Relaxed point defects in Ba2CdSe3 (Pnma)

Each is one defect in a periodic cell, named by the atoms that it adds and removes. Nearby atoms may have rearranged, and its site needn't be the most stable one. Unless it was free, the lattice is the bulk crystal's, which may come from another functional.

One interstitial Cd atom (Ba24Cd13Se36, charge +1, atomic moments summing to 0.5 μB), relaxed in r2SCAN+rVV10:
73
Lattice="-9.2407 -4.4997 0 -9.2407 8.9994 0 0 -4.4997 -17.9144" pbc="T T T"
Ba -11.244 -5.649 -17.226
Ba -11.435 -1.11 -17.187
Ba -11.438 3.35 -17.151
Cd -5.566 -1.128 -17.088
Se -8.128 -1.14 -16.699
Se -8.175 3.394 -16.551
Se -8.133 -5.664 -16.526
Se -13.683 1.106 -16.186
Se -4.448 -3.478 -16.14
Se -13.681 -3.29 -16.146
Cd -5.7 -5.704 -15.471
Cd -14.98 -1.077 -15.51
Cd -4.373 -1.137 -14.649
Ba -8.386 -3.327 -14.073
Ba -8.394 1.085 -14.082
Ba -17.763 1.091 -13.998
Se -11.014 -5.613 -13.862
Se -10.881 -1.131 -13.896
Se -10.927 3.336 -13.853
Se -6.341 -5.659 -12.894
Se -15.567 -1.106 -12.907
Se -6.242 -1.133 -12.854
Ba -13.112 1.103 -12.79
Ba -3.854 -3.572 -12.512
Ba -13.088 -3.197 -12.533
Cd -10.328 -1.087 -11.299
Cd -10.35 3.294 -11.271
Cd -10.382 -5.623 -11.248
Se -9.083 -3.375 -10.689
Se -9.011 1.106 -10.627
Se -9.132 5.603 -10.64
Se -12.723 -1.075 -10.164
Se -3.515 -1.136 -10.157
Se -12.75 3.276 -10.149
Ba -6.851 -5.641 -9.655
Ba -6.82 3.402 -9.665
Ba -6.807 -1.144 -9.631
Ba -11.622 -3.379 -8.168
Ba -11.638 5.59 -8.172
Ba -11.605 1.101 -8.137
Se -5.686 -3.403 -7.653
Se -14.928 1.132 -7.656
Se -5.674 1.136 -7.677
Se -9.383 -5.625 -7.243
Se -9.355 -1.155 -7.225
Se -9.363 3.365 -7.238
Cd -8.075 1.106 -6.622
Cd -8.092 5.629 -6.61
Cd -8.066 -3.402 -6.549
Ba -5.372 3.364 -5.175
Ba -5.351 -1.137 -5.118
Ba -14.588 3.361 -5.112
Se -12.156 5.609 -4.954
Se -12.172 1.088 -4.925
Se -2.936 1.126 -4.927
Se -7.508 -3.394 -3.964
Se -7.539 1.112 -4.038
Se -7.539 5.609 -4.03
Ba -9.974 -1.154 -3.875
Ba -0.743 -1.128 -3.877
Ba -9.984 3.366 -3.868
Cd -12.796 1.133 -2.365
Cd -12.793 5.62 -2.396
Cd -3.49 1.076 -2.34
Se -4.875 3.347 -1.77
Se -4.802 -1.133 -1.686
Se -14.04 3.365 -1.68
Se -10.312 -3.408 -1.315
Se -10.384 1.117 -1.335
Se -10.393 5.639 -1.335
Ba -7.22 0.939 -0.846
Ba -7.247 5.781 -0.835
Ba -7.015 -3.394 -0.669

Se in place of one Ba atom (Ba23Cd12Se37, charge +2), relaxed in r2SCAN+rVV10:
72
Lattice="-9.2407 -4.4997 0 -9.2407 8.9994 0 0 -4.4997 -17.9144" pbc="T T T"
Ba -11.425 -5.633 -17.221
Ba -11.566 -1.148 -17.172
Ba -11.653 3.414 -17.164
Se -8.134 -0.725 -16.888
Se -8.177 2.969 -16.849
Se -8.17 -5.613 -16.64
Se -13.61 -3.387 -16.159
Se -4.584 -3.352 -16.22
Se -13.832 1.093 -16.211
Cd -14.984 -1.235 -15.591
Cd -5.71 -1.043 -15.585
Cd -5.826 -5.621 -15.501
Ba -8.521 -3.468 -13.96
Se -10.877 -1.158 -13.967
Ba -17.769 1.207 -13.965
Se -10.895 3.41 -13.983
Se -10.988 -5.629 -13.899
Ba -8.538 1.119 -13.931
Se -15.627 -1.096 -13.051
Se -6.393 -1.147 -13.05
Se -6.315 -5.641 -12.91
Ba -13.157 -3.379 -12.793
Ba -3.91 -3.377 -12.795
Ba -13.115 1.116 -12.823
Cd -10.417 -5.626 -11.301
Cd -10.378 -1.137 -11.338
Cd -10.379 3.382 -11.344
Se -9.095 -3.388 -10.662
Se -9.101 1.125 -10.661
Se -9.095 5.631 -10.672
Se -12.787 -1.123 -10.307
Se -3.571 -1.137 -10.257
Se -12.762 3.354 -10.279
Ba -6.826 -1.123 -9.674
Ba -6.826 3.395 -9.677
Ba -6.811 -5.629 -9.639
Ba -11.631 -3.372 -8.236
Ba -11.644 1.104 -8.219
Ba -11.62 5.608 -8.246
Se -5.646 -3.374 -7.658
Se -5.672 1.15 -7.692
Se -14.932 1.111 -7.636
Se -9.347 -1.133 -7.252
Se -9.362 3.373 -7.26
Se -9.339 -5.628 -7.243
Cd -8.05 -3.372 -6.58
Cd -8.068 1.128 -6.611
Cd -8.08 5.606 -6.499
Ba -5.277 -1.083 -5.194
Ba -14.548 3.318 -5.132
Ba -5.302 3.376 -5.072
Se -2.826 1.125 -4.965
Se -12.094 1.111 -4.934
Se -12.023 5.627 -4.927
Se -7.403 -3.351 -3.994
Se -7.465 1.086 -4.026
Ba -0.62 -1.077 -3.898
Ba -9.887 3.318 -3.889
Se -7.48 5.618 -3.905
Ba -9.908 -1.121 -3.841
Cd -13.071 5.585 -2.598
Cd -12.725 1.104 -2.356
Cd -3.417 1.185 -2.399
Se -4.706 -1.126 -1.704
Se -4.715 3.364 -1.664
Se -13.954 3.375 -1.619
Se -10.287 1.187 -1.257
Se -10.197 5.632 -1.305
Se -10.276 -3.473 -1.243
Ba -7.032 -3.401 -0.763
Ba -6.981 1.152 -0.828
Se -7.961 5.634 -0.495

Se in place of one Ba atom (Ba23Cd12Se37, charge -2), loosely relaxed in r2SCAN+rVV10:
72
Lattice="-9.2407 -4.4997 0 -9.2407 8.9994 0 0 -4.4997 -17.9144" pbc="T T T"
Se -7.191 -0.309 -17.696
Ba -11.757 -1.039 -17.429
Ba -11.402 -5.586 -17.243
Ba -11.409 3.343 -17.204
Se -8.152 -5.587 -16.63
Se -8.199 3.417 -16.519
Se -4.44 -3.357 -16.195
Se -8.907 -1.041 -16.2
Se -13.785 1.14 -16.135
Se -13.383 -3.306 -15.941
Cd -5.65 -0.988 -15.674
Cd -5.768 -5.574 -15.55
Cd -15.033 -1.266 -15.585
Ba -17.751 1.123 -14.087
Ba -8.573 -3.397 -14.015
Ba -8.563 1.221 -14.018
Se -10.972 -5.649 -13.887
Se -11.025 3.416 -13.877
Se -11.001 -1.094 -13.831
Se -6.356 -1.099 -13.083
Se -6.354 -5.599 -12.941
Se -15.565 -1.103 -12.92
Ba -3.933 -3.35 -12.818
Ba -13.164 1.129 -12.788
Ba -13.139 -3.352 -12.717
Cd -10.385 -5.638 -11.325
Cd -10.388 -1.088 -11.295
Cd -10.396 3.398 -11.318
Se -9.087 5.631 -10.653
Se -9.113 -3.366 -10.643
Se -9.096 1.156 -10.622
Se -12.774 -1.115 -10.179
Se -3.545 -1.14 -10.231
Se -12.788 3.389 -10.233
Ba -6.833 -5.607 -9.688
Ba -6.832 -1.1 -9.738
Ba -6.821 3.399 -9.685
Ba -11.63 -3.386 -8.213
Ba -11.639 1.144 -8.212
Ba -11.625 5.621 -8.222
Se -5.707 -3.333 -7.71
Se -14.916 1.145 -7.72
Se -5.692 1.125 -7.695
Se -9.344 -5.622 -7.296
Se -9.371 -1.112 -7.276
Se -9.359 3.384 -7.292
Cd -8.097 -3.364 -6.587
Cd -8.089 1.142 -6.597
Cd -8.057 5.621 -6.559
Ba -14.57 3.381 -5.15
Ba -5.314 -1.118 -5.124
Ba -5.297 3.385 -5.1
Se -2.828 1.077 -5.001
Se -12.092 1.158 -4.999
Se -12.109 5.643 -5.025
Se -7.497 -3.346 -4.027
Se -7.495 1.118 -4.03
Se -7.456 5.614 -4.034
Ba -0.62 -1.173 -3.818
Ba -9.965 -1.113 -3.83
Ba -9.879 3.434 -3.805
Cd -3.414 1.074 -2.403
Cd -12.765 1.158 -2.412
Cd -12.724 5.617 -2.418
Se -14.09 3.388 -1.865
Se -4.605 3.331 -1.807
Se -4.79 -1.122 -1.746
Se -10.346 5.668 -1.361
Se -10.265 -3.398 -1.298
Se -10.327 1.179 -1.349
Ba -7.028 -3.49 -0.702
Ba -7.01 1.206 -0.748

Se in place of one Ba atom (Ba23Cd12Se37, charge -4), loosely relaxed in r2SCAN+rVV10:
72
Lattice="-9.2407 -4.4997 0 -9.2407 8.9994 0 0 -4.4997 -17.9144" pbc="T T T"
Ba -11.622 -1.079 -17.101
Ba -11.275 -5.672 -17.041
Se -8.1 -5.074 -16.952
Se -8.206 2.779 -16.961
Ba -11.39 3.466 -16.978
Se -8.102 -1.134 -16.644
Se -13.65 -3.404 -16.244
Se -4.404 -3.336 -16.243
Se -13.997 1.096 -16.068
Cd -5.644 -1.117 -15.584
Cd -6.88 -6.398 -15.066
Cd -16.123 -0.421 -15.137
Se -9.048 -7.894 -14.995
Ba -8.46 -3.34 -14.146
Ba -8.51 1.07 -14.14
Se -11.042 -5.275 -13.865
Se -10.97 -1.106 -13.884
Se -11.137 2.955 -13.841
Ba -3.668 -3.384 -13.021
Se -6.286 -1.145 -12.972
Se -6.238 -5.379 -12.8
Ba -13.202 -3.315 -12.822
Se -15.672 -1.307 -12.766
Ba -13.374 1.063 -12.763
Cd -10.251 -5.676 -11.459
Cd -10.274 3.409 -11.452
Cd -10.372 -1.116 -11.34
Se -9.085 -3.356 -10.595
Se -9.083 1.097 -10.574
Se -9.118 5.623 -10.483
Se -3.461 -1.146 -10.263
Se -12.763 -1.138 -10.182
Se -12.706 3.366 -10.221
Ba -6.754 -1.137 -9.777
Ba -6.811 -5.597 -9.696
Ba -6.871 3.378 -9.652
Ba -11.575 -3.417 -8.278
Ba -11.58 1.134 -8.269
Ba -11.622 5.615 -8.258
Se -14.894 1.141 -7.671
Se -5.66 1.102 -7.68
Se -5.695 -3.351 -7.648
Se -9.33 -5.627 -7.178
Se -9.365 -1.129 -7.181
Se -9.344 3.368 -7.189
Cd -8.054 1.109 -6.587
Cd -8.049 5.615 -6.587
Cd -8.076 -3.364 -6.51
Ba -5.229 3.368 -5.181
Ba -5.294 -1.133 -5.119
Ba -14.538 3.393 -5.128
Se -2.791 1.075 -5.021
Se -12.057 1.174 -5.02
Se -12.082 5.626 -4.985
Se -7.448 1.148 -4.021
Se -7.431 5.587 -4.011
Se -7.459 -3.367 -3.944
Ba -0.622 -1.166 -3.761
Ba -9.897 3.407 -3.788
Ba -9.926 -1.098 -3.741
Cd -3.395 0.988 -2.425
Cd -12.578 1.267 -2.4
Cd -12.706 5.634 -2.368
Se -4.459 3.381 -1.952
Se -4.802 -1.155 -1.786
Se -14.048 3.41 -1.8
Se -10.286 -3.42 -1.343
Se -10.252 1.248 -1.287
Se -10.357 5.611 -1.282
Ba -6.713 1.327 -0.807
Ba -6.693 5.424 -0.777
Ba -7.202 -3.386 -0.4

Se in place of one Ba atom (Ba23Cd12Se37, charge +1, atomic moments summing to 0.6 μB), loosely relaxed in r2SCAN+rVV10:
72
Lattice="-9.2407 -4.4997 0 -9.2407 8.9994 0 0 -4.4997 -17.9144" pbc="T T T"
Ba -11.415 -5.628 -17.245
Ba -11.551 -1.148 -17.188
Ba -11.607 3.417 -17.166
Se -8.15 -5.614 -16.671
Se -8.15 -1.046 -16.689
Se -8.174 3.269 -16.678
Se -4.534 -3.357 -16.214
Se -13.791 1.106 -16.205
Se -13.604 -3.386 -16.14
Cd -14.944 -1.214 -15.554
Cd -5.688 -1.057 -15.558
Cd -5.809 -5.616 -15.521
Ba -8.542 -3.415 -14.026
Ba -8.543 1.118 -13.968
Ba -17.776 1.17 -14.02
Se -10.975 -5.634 -13.921
Se -10.944 -1.121 -13.936
Se -10.952 3.387 -13.945
Se -15.614 -1.112 -13.009
Se -6.369 -1.132 -13.008
Se -6.348 -5.624 -12.939
Ba -13.135 -3.378 -12.779
Ba -3.909 -3.379 -12.797
Ba -13.141 1.125 -12.8
Cd -10.389 -5.628 -11.332
Cd -10.381 -1.126 -11.336
Cd -10.38 3.375 -11.337
Se -9.088 -3.378 -10.693
Se -9.089 1.123 -10.673
Se -9.085 5.624 -10.692
Se -12.778 -1.128 -10.277
Se -3.539 -1.145 -10.257
Se -12.766 3.365 -10.266
Ba -6.815 -5.62 -9.668
Ba -6.816 -1.125 -9.69
Ba -6.819 3.387 -9.69
Ba -11.618 -3.379 -8.247
Ba -11.639 1.106 -8.227
Ba -11.607 5.609 -8.245
Se -5.643 -3.371 -7.67
Se -14.914 1.119 -7.687
Se -5.666 1.139 -7.698
Se -9.332 -5.624 -7.283
Se -9.348 -1.133 -7.267
Se -9.358 3.366 -7.291
Cd -8.051 -3.373 -6.603
Cd -8.067 1.125 -6.63
Cd -8.058 5.604 -6.539
Ba -5.273 -1.094 -5.188
Ba -14.557 3.318 -5.135
Ba -5.298 3.382 -5.091
Se -12.091 1.121 -4.957
Se -2.817 1.11 -4.993
Se -12.036 5.627 -4.929
Se -7.419 -3.345 -4.023
Se -7.465 1.084 -4.047
Se -7.491 5.61 -3.983
Ba -9.921 -1.123 -3.852
Ba -0.597 -1.097 -3.908
Ba -9.867 3.337 -3.897
Cd -13.001 5.57 -2.54
Cd -12.728 1.117 -2.373
Cd -3.404 1.164 -2.421
Se -4.711 -1.122 -1.72
Se -4.682 3.352 -1.7
Se -13.982 3.358 -1.646
Se -10.327 5.644 -1.35
Se -10.263 -3.466 -1.273
Se -10.284 1.187 -1.292
Ba -7.009 -3.41 -0.786
Ba -6.963 1.175 -0.838
Se -8.27 5.632 -0.065

Se in place of one Ba atom (Ba23Cd12Se37, charge -1, atomic moments summing to 0.6 μB), loosely relaxed in r2SCAN+rVV10:
72
Lattice="-9.2407 -4.4997 0 -9.2407 8.9994 0 0 -4.4997 -17.9144" pbc="T T T"
Se -7.133 -0.207 -17.624
Ba -11.79 -1.021 -17.446
Ba -11.396 -5.572 -17.221
Ba -11.427 3.354 -17.211
Se -8.154 -5.593 -16.637
Se -8.183 3.34 -16.555
Se -8.837 -1.177 -16.328
Se -4.466 -3.356 -16.215
Se -13.793 1.148 -16.147
Se -13.41 -3.294 -15.962
Cd -15.027 -1.221 -15.563
Cd -5.576 -1.015 -15.592
Cd -5.779 -5.58 -15.537
Ba -17.751 1.104 -14.094
Ba -8.534 -3.449 -13.972
Ba -8.534 1.212 -14.042
Se -10.972 -5.656 -13.89
Se -10.921 -1.101 -13.933
Se -11.008 3.404 -13.896
Se -6.364 -1.101 -13.066
Se -6.338 -5.631 -12.934
Se -15.561 -1.113 -12.925
Ba -3.922 -3.367 -12.801
Ba -13.14 1.127 -12.801
Ba -13.12 -3.356 -12.729
Cd -10.388 -5.642 -11.315
Cd -10.359 -1.093 -11.345
Cd -10.395 3.399 -11.324
Se -9.111 -3.367 -10.651
Se -9.084 1.152 -10.666
Se -9.082 5.628 -10.666
Se -12.745 -1.116 -10.239
Se -3.552 -1.127 -10.24
Se -12.785 3.381 -10.242
Ba -6.831 -5.609 -9.671
Ba -6.832 -1.097 -9.708
Ba -6.822 3.399 -9.681
Ba -11.636 -3.375 -8.203
Ba -11.636 1.137 -8.218
Ba -11.629 5.624 -8.228
Se -5.7 -3.333 -7.7
Se -14.912 1.136 -7.712
Se -5.687 1.141 -7.681
Se -9.357 -5.613 -7.294
Se -9.368 -1.109 -7.267
Se -9.364 3.384 -7.29
Cd -8.091 -3.364 -6.587
Cd -8.089 1.147 -6.59
Cd -8.064 5.629 -6.56
Ba -14.577 3.382 -5.151
Ba -5.319 -1.11 -5.122
Ba -5.322 3.402 -5.1
Se -12.103 1.144 -4.974
Se -2.86 1.116 -4.96
Se -12.116 5.656 -5.019
Se -7.5 -3.341 -4.021
Se -7.499 1.13 -4.016
Se -7.476 5.624 -4.031
Ba -0.633 -1.158 -3.822
Ba -9.953 -1.108 -3.837
Ba -9.898 3.443 -3.818
Cd -3.461 1.1 -2.371
Cd -12.784 1.159 -2.4
Cd -12.729 5.623 -2.424
Se -14.094 3.394 -1.863
Se -4.809 -1.114 -1.727
Se -4.696 3.367 -1.727
Se -10.299 -3.37 -1.293
Se -10.338 1.186 -1.329
Se -10.354 5.672 -1.349
Ba -7.024 1.165 -0.766
Ba -7.045 -3.506 -0.713

Se in place of one Ba atom (Ba23Cd12Se37, charge -3, atomic moments summing to 0.7 μB), loosely relaxed in r2SCAN+rVV10:
72
Lattice="-9.2407 -4.4997 0 -9.2407 8.9994 0 0 -4.4997 -17.9144" pbc="T T T"
Ba -11.38 -5.633 -17.087
Ba -11.519 -1.095 -17.107
Ba -11.455 3.498 -17.024
Se -8.174 -5.088 -16.836
Se -8.258 2.825 -16.828
Se -8.131 -1.101 -16.62
Se -13.713 -3.334 -16.2
Se -4.47 -3.322 -16.215
Se -13.861 1.122 -16.156
Cd -5.687 -1.084 -15.561
Se -8.795 -8.026 -15.527
Cd -15.65 -0.653 -15.302
Cd -6.635 -6.367 -15.179
Ba -8.469 -3.358 -14.088
Ba -8.526 1.099 -14.05
Se -10.954 -5.481 -13.898
Se -10.959 -1.119 -13.869
Se -11.082 3.11 -13.857
Ba -3.773 -3.395 -12.962
Se -6.305 -1.137 -12.949
Se -6.292 -5.497 -12.811
Ba -13.131 -3.375 -12.83
Se -15.605 -1.258 -12.814
Ba -13.264 1.085 -12.742
Cd -10.278 -5.71 -11.422
Cd -10.313 3.428 -11.407
Cd -10.367 -1.128 -11.311
Se -9.093 -3.379 -10.606
Se -9.093 1.113 -10.586
Se -9.118 5.611 -10.451
Se -3.48 -1.157 -10.255
Se -12.761 -1.148 -10.184
Se -12.736 3.361 -10.211
Ba -6.827 -5.614 -9.67
Ba -6.777 -1.134 -9.742
Ba -6.854 3.376 -9.667
Ba -11.593 -3.421 -8.263
Ba -11.595 1.127 -8.249
Ba -11.636 5.608 -8.233
Se -14.905 1.131 -7.658
Se -5.671 1.109 -7.672
Se -5.701 -3.356 -7.641
Se -9.349 -5.625 -7.172
Se -9.369 -1.128 -7.195
Se -9.355 3.365 -7.184
Cd -8.063 1.112 -6.578
Cd -8.064 5.617 -6.586
Cd -8.085 -3.365 -6.517
Ba -5.264 3.378 -5.164
Ba -5.313 -1.126 -5.111
Ba -14.553 3.398 -5.114
Se -2.827 1.1 -5.005
Se -12.082 1.171 -4.997
Se -12.101 5.636 -4.957
Se -7.464 1.151 -4.006
Se -7.459 5.608 -4.002
Se -7.48 -3.359 -3.943
Ba -9.935 -1.091 -3.769
Ba -0.656 -1.14 -3.776
Ba -9.914 3.41 -3.795
Cd -3.433 1.04 -2.419
Cd -12.616 1.254 -2.391
Cd -12.707 5.648 -2.347
Se -4.551 3.404 -1.887
Se -4.798 -1.133 -1.754
Se -14.042 3.418 -1.759
Se -10.32 -3.384 -1.342
Se -10.274 1.228 -1.291
Se -10.344 5.646 -1.264
Ba -6.785 1.304 -0.773
Ba -6.783 5.481 -0.776
Ba -7.19 -3.357 -0.497

Se in place of one Cd atom (Ba24Cd11Se37, charge +2), relaxed in r2SCAN+rVV10:
72
Lattice="-9.2407 -4.4997 0 -9.2407 8.9994 0 0 -4.4997 -17.9144" pbc="T T T"
Ba -11.466 -5.608 -17.173
Ba -11.449 -1.119 -17.194
Ba -11.438 3.376 -17.188
Se -8.18 -5.635 -16.614
Se -8.17 -1.148 -16.609
Se -8.163 3.379 -16.605
Se -13.735 -3.377 -16.184
Se -4.479 -3.376 -16.219
Se -13.711 1.126 -16.221
Cd -5.773 -5.624 -15.56
Cd -15 -1.105 -15.524
Cd -5.773 -1.149 -15.508
Ba -8.556 -3.378 -14.068
Ba -17.79 1.126 -14.067
Ba -8.55 1.119 -14.067
Se -10.995 -5.63 -13.908
Se -11.01 -1.126 -13.908
Se -10.994 3.384 -13.893
Se -6.358 -5.622 -12.974
Se -15.604 -1.122 -12.955
Se -6.373 -1.127 -12.937
Ba -13.172 -3.384 -12.794
Ba -3.932 -3.375 -12.809
Ba -13.173 1.127 -12.813
Cd -10.411 -5.642 -11.343
Cd -10.439 -1.122 -11.346
Cd -10.434 3.382 -11.329
Se -9.125 1.119 -10.672
Se -9.164 -3.367 -10.647
Se -9.124 5.616 -10.585
Se -12.823 -1.066 -10.171
Se -3.547 -1.146 -10.226
Se -12.818 3.301 -10.159
Ba -6.872 -5.527 -9.802
Ba -6.865 3.31 -9.78
Ba -6.836 -1.129 -9.695
Ba -11.668 -3.372 -8.257
Ba -11.478 1.101 -8.269
Ba -11.654 5.611 -8.243
Se -5.661 -3.38 -7.682
Se -5.666 1.126 -7.692
Se -15.205 1.165 -7.624
Se -9.264 -5.533 -7.184
Se -9.352 -1.149 -7.231
Se -9.236 3.273 -7.187
Se -8.155 5.656 -6.656
Cd -8.002 -3.282 -6.526
Cd -8.002 1.001 -6.534
Ba -5.288 3.279 -5.154
Ba -5.27 -1.129 -5.091
Se -12.181 1.113 -5.052
Ba -14.503 3.473 -5.129
Se -2.86 1.128 -4.97
Se -12.042 5.629 -4.976
Se -7.603 5.628 -4.32
Se -7.47 -3.381 -3.958
Se -7.474 1.112 -3.966
Ba -9.935 -1.126 -3.826
Ba -0.745 -1.044 -3.785
Ba -9.988 3.286 -3.826
Cd -12.726 1.101 -2.426
Cd -3.48 1.152 -2.366
Cd -12.657 5.614 -2.375
Se -14.007 3.36 -1.785
Se -4.838 3.395 -1.799
Se -4.704 -1.138 -1.723
Se -10.328 -3.34 -1.283
Se -10.347 1.119 -1.319
Se -10.219 5.611 -1.35
Ba -7.009 -3.37 -0.701
Ba -7.028 1.095 -0.704
Ba -6.975 5.618 -0.598

Ba in place of one Se atom (Ba25Cd12Se35, charge +2), loosely relaxed in r2SCAN+rVV10:
72
Lattice="-9.2407 -4.4997 0 -9.2407 8.9994 0 0 -4.4997 -17.9144" pbc="T T T"
Ba -11.499 -5.606 -17.204
Ba -11.484 -1.129 -17.168
Ba -11.483 3.385 -17.211
Se -8.222 -5.613 -16.59
Se -8.207 -1.166 -16.626
Se -8.185 3.369 -16.643
Se -13.781 -3.392 -16.169
Se -4.501 -3.389 -16.195
Se -13.769 1.142 -16.194
Cd -5.817 -5.611 -15.528
Cd -5.803 -1.166 -15.529
Cd -15.038 -1.113 -15.539
Ba -8.539 1.102 -14.219
Ba -8.615 -3.364 -14.079
Ba -17.818 1.117 -14.118
Se -11.025 3.344 -13.979
Se -11.056 -5.63 -13.937
Se -11.096 -1.11 -13.896
Se -6.416 -5.598 -12.93
Se -6.392 -1.172 -12.944
Se -15.624 -1.123 -12.939
Ba -13.242 -3.404 -12.811
Ba -3.944 -3.4 -12.81
Ba -13.246 1.153 -12.839
Cd -10.324 3.281 -11.487
Cd -10.537 -5.644 -11.388
Cd -10.549 -1.064 -11.373
Se -8.867 1.042 -10.945
Se -9.319 -3.314 -10.679
Se -9.211 5.579 -10.726
Se -12.656 3.314 -10.264
Se -3.579 -1.146 -10.149
Se -12.852 -0.766 -9.94
Ba -7.281 -5.559 -9.826
Ba -6.748 -1.271 -9.652
Ba -6.929 3.364 -9.703
Ba -10.66 1.034 -8.47
Ba -11.532 5.606 -8.169
Ba -11.652 -3.335 -8.147
Ba -13.794 1.884 -7.805
Se -5.616 -3.836 -7.672
Se -5.668 1.138 -7.706
Se -9.46 -5.632 -7.196
Se -9.079 -1.233 -7.142
Se -9.219 3.4 -7.122
Cd -7.635 5.69 -6.895
Cd -7.982 -3.572 -6.514
Cd -7.928 1.132 -6.428
Ba -5.339 -1.16 -5.083
Se -12.279 1.132 -5.116
Se -2.936 1.117 -4.923
Ba -5.423 3.292 -4.94
Se -12.186 5.592 -4.914
Ba -14.703 3.496 -4.66
Se -7.529 5.618 -4.066
Se -7.577 -3.31 -3.919
Se -7.519 1.066 -3.88
Ba -0.736 -1.15 -3.841
Ba -10.012 -1.131 -3.817
Ba -9.954 3.4 -3.845
Cd -12.748 1.125 -2.402
Cd -3.478 1.103 -2.329
Cd -12.697 5.642 -2.307
Se -4.785 -1.132 -1.709
Se -4.769 3.374 -1.696
Se -13.975 3.374 -1.562
Se -10.328 -3.357 -1.279
Se -10.368 1.145 -1.347
Se -10.308 5.614 -1.275
Ba -7.062 -3.354 -0.672
Ba -7.039 1.094 -0.673
Ba -7.059 5.597 -0.736

Ba in place of one Se atom (Ba25Cd12Se35, charge +4), loosely relaxed in r2SCAN+rVV10:
72
Lattice="-9.2407 -4.4997 0 -9.2407 8.9994 0 0 -4.4997 -17.9144" pbc="T T T"
Ba -11.374 -1.119 -17.143
Ba -11.383 3.396 -17.126
Ba -11.41 -5.577 -16.939
Se -8.118 -5.667 -16.607
Se -8.141 -1.151 -16.572
Se -8.13 3.456 -16.586
Se -4.454 -3.361 -16.278
Se -13.64 1.134 -16.296
Se -13.686 -3.356 -16.147
Cd -5.703 -5.62 -15.575
Cd -5.738 -1.151 -15.485
Cd -14.94 -1.066 -15.516
Ba -17.693 1.147 -14.093
Ba -8.476 -3.38 -14.014
Ba -8.474 1.135 -14.013
Se -10.907 -1.123 -13.883
Se -10.897 3.411 -13.876
Se -10.881 -5.633 -13.798
Se -6.256 -5.622 -12.993
Se -15.53 -1.094 -12.958
Se -6.305 -1.121 -12.921
Ba -13.076 1.124 -12.85
Ba -13.094 -3.363 -12.786
Ba -3.852 -3.359 -12.831
Cd -10.309 -1.118 -11.323
Cd -10.328 3.317 -11.324
Cd -10.368 -5.574 -11.234
Se -8.988 5.619 -10.695
Se -9.053 -3.379 -10.567
Se -9.029 1.138 -10.556
Se -12.706 -1.054 -10.211
Se -3.543 -1.121 -10.238
Se -12.706 3.318 -10.209
Ba -6.637 -5.492 -9.836
Ba -6.613 3.271 -9.79
Ba -6.82 -1.143 -9.693
Ba -11.651 -3.355 -8.242
Ba -2.65 -3.356 -8.231
Ba -11.522 1.114 -8.197
Cd -8.475 5.636 -8.164
Se -5.684 1.061 -7.677
Se -5.74 -3.373 -7.584
Se -15.239 1.25 -7.336
Se -9.331 -1.197 -7.172
Se -9.616 -5.69 -7.076
Se -9.356 3.457 -6.891
Cd -8.141 -3.509 -6.558
Cd -8.066 1.07 -6.604
Ba -5.361 3.234 -5.281
Ba -14.207 3.527 -5.173
Ba -5.385 -1.157 -5.087
Se -12.213 0.953 -4.971
Se -3.03 1.219 -4.95
Se -11.889 5.652 -4.913
Ba -8.329 5.95 -4.889
Se -7.599 -3.945 -3.984
Se -7.546 1.082 -3.988
Ba -9.92 -1.202 -3.846
Ba -10.175 3.001 -3.664
Ba -1.259 -0.786 -3.476
Cd -12.778 0.957 -2.316
Cd -3.643 1.379 -2.279
Cd -12.587 5.565 -2.307
Se -5.206 3.475 -1.977
Se -4.61 -1.133 -1.788
Se -13.921 3.333 -1.806
Se -9.997 5.584 -1.545
Se -10.463 -3.167 -1.192
Se -10.396 0.984 -1.228
Ba -6.971 -3.374 -0.736
Ba -7.085 1.081 -0.678
Ba -6.926 5.674 -0.425

Ba in place of one Se atom (Ba25Cd12Se35, charge -2), relaxed in r2SCAN+rVV10:
72
Lattice="-9.2407 -4.4997 0 -9.2407 8.9994 0 0 -4.4997 -17.9144" pbc="T T T"
Ba -11.395 -5.391 -17.433
Ba -11.292 -1.11 -17.305
Ba -11.364 3.383 -17.327
Se -7.944 -1.106 -16.658
Se -8.092 -5.735 -16.625
Se -8.039 3.473 -16.471
Se -13.595 1.125 -16.263
Se -4.337 -3.376 -16.167
Se -13.43 -3.293 -15.783
Cd -5.683 -5.654 -15.558
Cd -5.574 -1.139 -15.454
Cd -14.857 -0.988 -15.347
Ba -8.486 -3.379 -14.127
Ba -17.772 1.165 -14.068
Se -10.965 -5.585 -13.976
Ba -8.472 1.157 -14.045
Se -10.896 -1.089 -13.931
Se -10.943 3.377 -13.935
Se -6.306 -5.607 -12.97
Se -6.312 -1.124 -12.934
Ba -3.854 -3.375 -12.788
Se -15.558 -1.069 -12.843
Ba -13.085 1.153 -12.778
Ba -13.083 -3.345 -12.622
Cd -10.363 -5.61 -11.406
Cd -10.354 -1.091 -11.336
Cd -10.387 3.378 -11.328
Se -9.076 -3.368 -10.736
Se -9.059 1.147 -10.735
Se -9.092 5.649 -10.739
Se -3.493 -1.133 -10.258
Se -12.791 3.392 -10.262
Se -12.739 -1.118 -10.221
Ba -6.839 -1.097 -9.735
Ba -6.86 -5.628 -9.635
Ba -6.865 3.446 -9.643
Ba -11.516 5.663 -8.263
Ba -11.547 -3.429 -8.222
Ba -11.784 1.141 -8.176
Se -5.698 -3.279 -7.771
Se -5.656 1.123 -7.772
Se -15.068 1.137 -7.617
Se -9.453 3.29 -7.491
Se -9.439 -1.052 -7.362
Se -9.219 -5.617 -7.218
Cd -8.122 -3.267 -6.684
Cd -8.104 1.16 -6.74
Cd -8.091 5.402 -5.866
Ba -5.249 3.317 -5.319
Ba -14.684 3.549 -5.239
Se -12.166 5.787 -5.158
Ba -5.289 -1.063 -5.136
Se -2.836 1.182 -5.01
Se -12.403 1.117 -4.904
Ba -10.462 3.326 -4.303
Se -7.545 1.274 -4.161
Se -7.609 -3.039 -4.133
Ba -0.672 -1.115 -3.86
Ba -10.045 -0.952 -3.861
Se -16.211 2.596 -2.71
Cd -3.475 1.105 -2.415
Ba -7.841 4.016 -2.438
Cd -12.993 5.072 -2.403
Cd -12.987 1.919 -2.035
Se -4.616 -1.175 -1.765
Se -4.787 3.326 -1.799
Se -10.346 5.628 -1.453
Se -9.917 1.32 -1.418
Se -10.29 -3.274 -1.336
Ba -6.956 -3.535 -0.983
Ba -6.788 0.902 -0.676
Ba -6.349 5.829 -0.049
